Relaxed crystal structures

ScV2O6 (Cm), relaxed in r2SCAN+U:
{"group": "Cm", "cell": {"a": 6.784, "b": 6.442, "c": 8.889, "beta": 90.31}, "sites": [["Sc", "2a", 0, 0, 0], ["Sc", "2a", 0.4794, 0, 0.4839], ["V", "2a", 0.012, 0, 0.3329], ["V", "2a", 0.4489, 0, 0.8152], ["V", "2a", 0.5189, 0, 0.1462], ["V", "2a", 0.9294, 0, 0.6672], ["O", "2a", 0.2613, 0, 0.3224], ["O", "2a", 0.2859, 0, 0.6745], ["O", "2a", 0.3052, 0, 0.9954], ["O", "2a", 0.6706, 0, 0.3068], ["O", "2a", 0.6726, 0, 0.9964], ["O", "2a", 0.6753, 0, 0.671], ["O", "4b", 0.4702, 0.3176, 0.5032], ["O", "4b", 0.475, 0.3049, 0.8097], ["O", "4b", 0.4781, 0.2888, 0.1719]]}
